Relaxed structures: Fm-3m TbAs(100) on Pm-3m NiAl(110)

2 cells of TbAs(100) on 3 of NiAl(110), with [011] along [1-10]; the film is strained by +4.1% and −1.9% in the plane and +0.0% along its normal. The learned potential PET-MAD placed the film on the substrate, for up to three pairs of terminations. DFT then relaxed up to 6 Å on each side of the interface, with the rest of the substrate held and the rest of the film rigid, and the same atoms of each slab alone.

The interface (18 Al, 8 As, 18 Ni and 8 Tb atoms), relaxed in r2SCAN+rVV10:
52
Lattice="0 4.0408 0 -8.5717 0 0 0 0 34.56" pbc="T T F"
Al -7.144 0.004 6.589
Al -4.286 0.004 6.589
Al -1.429 0.004 6.589
Ni -5.715 2.023 6.727
Ni -2.857 2.023 6.727
Ni 0 2.023 6.727
Al -7.144 2.02 8.649
Al -4.287 2.02 8.649
Al -1.429 2.02 8.649
Ni -5.715 4.04 8.703
Ni -2.858 4.04 8.703
Ni -0.001 4.04 8.703
Al -7.144 0 10.681
Al -4.286 0 10.681
Al -1.429 0 10.681
Ni -5.714 2.02 10.672
Ni -2.857 2.02 10.672
Ni 0 2.02 10.672
Al -7.143 2.019 12.686
Al -4.281 2.019 12.707
Al -1.434 2.019 12.707
Ni -5.712 4.04 12.716
Ni -2.857 4.04 12.709
Ni -0.002 4.04 12.716
Ni -8.546 2.019 14.726
Ni -5.74 2.019 14.727
Ni -2.857 2.019 14.75
Al -7.142 4.039 14.682
Al -4.261 4.039 14.703
Al -1.454 4.039 14.703
Ni -5.698 4.039 16.575
Ni -0.014 4.039 16.574
Ni -2.858 0 16.669
Al -4.295 2.019 16.778
Al -1.418 2.019 16.779
Al -7.143 2.019 16.964
As -2.849 2.012 19.168
Tb -5.056 4.035 19.326
Tb -0.64 4.035 19.323
As -7.134 2.014 19.505
Tb -2.846 2.01 22.23
As -4.971 4.031 22.239
As -0.723 4.031 22.239
Tb -7.133 2.011 22.29
As -7.134 2.009 25.128
As -2.848 2.009 25.128
Tb -4.988 4.031 25.159
Tb -0.702 4.031 25.159
Tb -7.134 2.013 27.939
Tb -2.848 2.013 27.939
As -4.989 4.032 28.08
As -0.703 4.032 28.08

The strained slab of Fm-3m TbAs(100) alone (8 As and 8 Tb atoms), relaxed in r2SCAN+rVV10:
16
Lattice="0 4.0408 0 -8.5717 0 0 0 0 22.4" pbc="T T F"
As -7.124 2.003 6.817
As -2.838 2.003 6.817
Tb -4.982 4.026 6.962
Tb -0.697 4.026 6.962
Tb -7.123 2.002 9.734
Tb -2.837 2.002 9.734
As -4.982 4.022 9.777
As -0.696 4.022 9.777
As -7.123 1.999 12.631
As -2.838 1.999 12.631
Tb -4.977 4.021 12.663
Tb -0.692 4.021 12.663
Tb -7.124 2.003 15.442
Tb -2.838 2.003 15.442
As -4.979 4.021 15.583
As -0.693 4.021 15.583
